Relaxed surfaces of LiZn5Ti12O30 (Amm2)

Miller indices refer to the conventional cell with roughly a = 10.1 Å, b = 11.2 Å, c = 9.8 Å. A slab's termination, or an adsorbate's site, needn't be the most stable one. Unless it was free, the lattice is the bulk crystal's, which may come from another functional.

A (010) slab with F added as an adsorbate (1 F, 2 Li, 60 O, 24 Ti and 10 Zn atoms, net moment 1 μB), relaxed in r2SCAN with the first 48 atoms held:
97
Lattice="9.7402 0 0 0 10.082 0 0 0 24.122" pbc="T T F"
O 9.302 3.605 5.932
O 1.957 5.041 5.857
O 9.302 6.477 5.932
O 7.826 0 5.957
O 0.429 1.5 6.03
O 0.429 8.582 6.03
O 2.905 2.116 6.181
O 6.876 3.092 6.16
O 6.876 6.99 6.16
O 2.905 7.966 6.181
Ti 8.319 1.797 6.286
Ti 1.438 3.306 6.294
Zn 8.047 5.041 6.288
Ti 1.438 6.776 6.294
Ti 8.319 8.285 6.286
Zn 1.539 0 6.432
O 5.324 1.395 7.831
O 5.324 8.687 7.831
Ti 3.606 1.894 7.882
Ti 6.206 3.123 7.912
Ti 6.206 6.959 7.912
Ti 3.606 8.188 7.882
O 2.722 0 7.967
O 4.453 3.664 7.989
O 7.031 5.041 8.033
O 4.453 6.418 7.989
Li 6.652 0 8.086
O 8.027 1.822 8.057
O 1.692 3.404 8.077
O 1.692 6.678 8.077
O 8.027 8.26 8.057
Zn 3.153 5.041 8.398
Zn 1.832 0 9.783
O 3.06 2 9.783
O 6.676 2.968 9.818
Zn 7.951 5.041 9.773
O 6.676 7.114 9.818
O 3.06 8.082 9.783
O 0.453 1.396 9.874
O 0.453 8.686 9.874
Ti 8.413 1.796 9.995
Ti 1.278 3.184 9.997
O 9.279 3.633 10.004
O 9.279 6.449 10.004
Ti 1.278 6.898 9.997
Ti 8.413 8.286 9.995
O 7.683 0 10.053
O 2.108 5.041 10.1
O 4.408 3.651 11.547
O 6.993 5.046 11.528
O 2.825 0.01 11.592
Ti 3.535 1.793 11.622
Ti 6.124 3.204 11.619
Ti 6.154 6.906 11.63
O 4.425 6.436 11.669
Ti 3.533 8.281 11.733
O 5.325 1.407 11.774
O 7.932 1.984 11.847
O 1.786 2.992 11.793
Zn 3.073 5.034 11.836
O 1.813 7.069 11.806
O 7.94 8.11 11.836
O 5.324 8.674 11.778
Zn 6.685 10.065 11.839
Zn 8.071 5.026 13.196
O 3.179 1.976 13.531
O 6.527 3.437 13.536
O 9.362 6.421 13.548
O 2.182 4.971 13.607
O 6.652 6.717 13.56
O 3.111 8.221 13.593
O 0.46 1.341 13.656
Ti 8.511 1.846 13.659
Ti 1.346 3.106 13.742
O 9.284 3.612 13.74
Ti 1.37 7.042 13.682
Li 1.865 10.034 13.663
O 7.581 10.025 13.668
Ti 8.473 8.153 13.767
O 0.467 8.677 13.888
Zn 3.289 5.318 15.201
Zn 6.455 0.313 15.26
Ti 3.408 1.884 15.315
Ti 6.199 3.377 15.304
Ti 6.406 6.806 15.345
O 2.979 0.113 15.433
O 7.627 1.918 15.371
O 4.355 3.791 15.423
O 2.101 6.818 15.422
O 5.442 8.808 15.445
O 1.871 2.906 15.492
O 7.895 7.896 15.492
Ti 3.6 8.41 15.577
O 4.569 6.632 15.682
O 6.84 5.034 15.785
O 5.247 1.68 15.869
F 3.25 8.379 17.322

A (010) slab (2 Li, 60 O, 24 Ti and 10 Zn atoms, net moment 1.9 μB), relaxed in r2SCAN with the first 48 atoms held:
96
Lattice="9.7402 0 0 0 10.082 0 0 0 24.122" pbc="T T F"
O 9.302 3.605 5.932
O 1.957 5.041 5.857
O 9.302 6.477 5.932
O 7.826 0 5.957
O 0.429 1.5 6.03
O 0.429 8.582 6.03
O 2.905 2.116 6.181
O 6.876 3.092 6.16
O 6.876 6.99 6.16
O 2.905 7.966 6.181
Ti 8.319 1.797 6.286
Ti 1.438 3.306 6.294
Zn 8.047 5.041 6.288
Ti 1.438 6.776 6.294
Ti 8.319 8.285 6.286
Zn 1.539 0 6.432
O 5.324 1.395 7.831
O 5.324 8.687 7.831
Ti 3.606 1.894 7.882
Ti 6.206 3.123 7.912
Ti 6.206 6.959 7.912
Ti 3.606 8.188 7.882
O 2.722 0 7.967
O 4.453 3.664 7.989
O 7.031 5.041 8.033
O 4.453 6.418 7.989
Li 6.652 0 8.086
O 8.027 1.822 8.057
O 1.692 3.404 8.077
O 1.692 6.678 8.077
O 8.027 8.26 8.057
Zn 3.153 5.041 8.398
Zn 1.832 0 9.783
O 3.06 2 9.783
O 6.676 2.968 9.818
Zn 7.951 5.041 9.773
O 6.676 7.114 9.818
O 3.06 8.082 9.783
O 0.453 1.396 9.874
O 0.453 8.686 9.874
Ti 8.413 1.796 9.995
Ti 1.278 3.184 9.997
O 9.279 3.633 10.004
O 9.279 6.449 10.004
Ti 1.278 6.898 9.997
Ti 8.413 8.286 9.995
O 7.683 0 10.053
O 2.108 5.041 10.1
O 6.985 5.058 11.529
O 2.809 0.014 11.556
Ti 3.522 1.807 11.628
Ti 6.12 3.204 11.621
O 4.393 3.653 11.583
Ti 6.174 6.9 11.629
Ti 3.57 8.291 11.62
O 4.422 6.456 11.689
O 5.337 8.696 11.686
Zn 6.687 0.01 11.835
O 5.316 1.419 11.787
O 7.918 2.006 11.845
O 1.802 2.974 11.807
O 1.822 7.089 11.817
O 7.936 8.068 11.833
Zn 3.062 5.051 11.862
Zn 8.022 5.038 13.248
Li 1.776 0 13.433
O 6.522 3.469 13.534
O 3.183 8.349 13.532
O 3.149 1.831 13.574
O 2.162 4.983 13.631
O 9.342 6.414 13.609
O 6.606 6.735 13.573
O 7.594 10.029 13.638
O 0.431 1.362 13.673
Ti 8.485 1.89 13.678
O 9.295 3.642 13.731
Ti 1.324 7.016 13.69
Ti 1.34 3.118 13.757
Ti 8.453 8.195 13.762
O 0.457 8.69 13.803
Zn 6.457 0.321 15.23
Ti 6.162 3.384 15.307
Zn 3.275 5.352 15.259
Ti 3.586 8.41 15.29
Ti 3.383 1.83 15.356
O 7.614 1.971 15.364
O 4.315 3.774 15.438
Ti 6.369 6.849 15.364
O 2.12 6.996 15.399
O 5.434 8.809 15.368
O 1.864 2.885 15.508
O 7.882 7.911 15.496
O 2.98 0.018 15.711
O 6.78 5.059 15.787
O 5.217 1.673 15.852
O 4.539 6.716 15.862
